Relaxed point defects in ZnBe3Se4 (I-42m)

Each is one defect in a periodic cell, named by the atoms that it adds and removes. Nearby atoms may have rearranged, and its site needn't be the most stable one. Unless it was free, the lattice is the bulk crystal's, which may come from another functional.

Li in place of one Zn atom (Be36LiSe48Zn11, charge -1), relaxed in r2SCAN+rVV10:
96
Lattice="-7.9167 -7.9167 -5.2544 7.9167 -7.9167 -5.2544 5.2778 -5.2778 10.5088" pbc="T T T"
Se 1.394 -14.437 -9.134
Be 0.032 -13.214 -7.901
Se 1.236 -11.786 -6.628
Zn 2.635 -13.196 -5.261
Be 0 -10.555 -5.253
Zn -2.652 -7.917 -5.256
Zn 2.651 -7.918 -5.256
Be 5.294 -10.539 -5.221
Se 4.036 -17.066 -3.884
Se 1.23 -14.596 -3.88
Se -1.247 -11.795 -3.879
Se 4.028 -11.802 -3.878
Se -4.05 -9.317 -3.88
Se 1.238 -9.315 -3.876
Se 6.519 -9.314 -3.877
Se -1.243 -6.517 -3.878
Se 4.048 -6.519 -3.879
Be 2.631 -15.838 -2.632
Be -0.007 -13.195 -2.629
Be 5.271 -13.194 -2.626
Be 2.638 -10.56 -2.624
Be -2.652 -10.549 -2.633
Be 7.882 -10.537 -2.645
Be 5.295 -7.95 -2.646
Be -5.298 -7.883 -2.646
Be -0.003 -7.914 -2.626
Be -2.637 -5.265 -2.619
Be 2.648 -5.283 -2.636
Se 3.874 -14.439 -1.378
Se 1.395 -11.96 -1.376
Se 6.674 -11.965 -1.375
Se -1.403 -9.155 -1.377
Se 3.866 -9.155 -1.373
Se 9.15 -9.151 -1.385
Se -3.872 -6.675 -1.376
Se 1.398 -6.677 -1.377
Se 6.681 -6.683 -1.386
Se -1.399 -3.867 -1.375
Se 3.884 -3.886 -1.38
Zn 5.276 -15.849 -0.001
Be 2.637 -13.203 0.001
Be 7.909 -13.197 0.002
Zn -0.011 -10.563 0.004
Zn 5.273 -10.559 -0.008
Zn 10.542 -10.546 -0.002
Be -2.643 -7.91 0.002
Be 2.632 -7.92 0.003
Be 7.912 -7.919 -0.01
Zn -0.002 -5.267 0
Zn 5.283 -5.288 -0.015
Be 2.621 -2.624 -0.033
Li -0.002 -0.002 -0.001
Se 3.877 -17.246 1.374
Se 1.403 -14.438 1.373
Se 6.674 -14.44 1.379
Se -1.404 -11.958 1.382
Se 3.873 -11.958 1.379
Se 9.147 -11.958 1.371
Se 1.392 -9.158 1.38
Se 6.67 -9.155 1.374
Se -1.399 -6.677 1.38
Se 3.873 -6.675 1.376
Se 1.397 -3.869 1.375
Be 2.641 -15.846 2.618
Be 7.926 -15.831 2.638
Be -0.02 -13.228 2.646
Be 5.275 -13.2 2.627
Be 10.573 -13.161 2.646
Be -2.674 -10.573 2.645
Be 2.628 -10.562 2.635
Be 7.915 -10.556 2.622
Be -0.009 -7.923 2.638
Be 5.271 -7.918 2.627
Be 2.628 -5.269 2.623
Se 4.035 -14.597 3.877
Se 9.326 -14.594 3.879
Se 1.228 -11.794 3.879
Se 6.515 -11.799 3.875
Se 11.799 -11.798 3.876
Se -1.24 -9.327 3.879
Se 4.035 -9.319 3.88
Se 9.307 -9.314 3.873
Se 1.237 -6.518 3.879
Se 6.509 -6.515 3.876
Se 4.032 -4.035 3.878
Be 10.572 -10.575 5.221
Be -0.017 -10.571 5.29
Be 5.28 -10.559 5.256
Zn 2.646 -7.907 5.266
Zn 7.915 -7.918 5.253
Be 5.273 -5.273 5.262
Se 1.246 -9.308 6.632
Se 6.517 -9.324 6.627
Se 4.043 -6.511 6.637
Be 5.31 -7.898 7.9
Se 6.674 -6.675 9.131
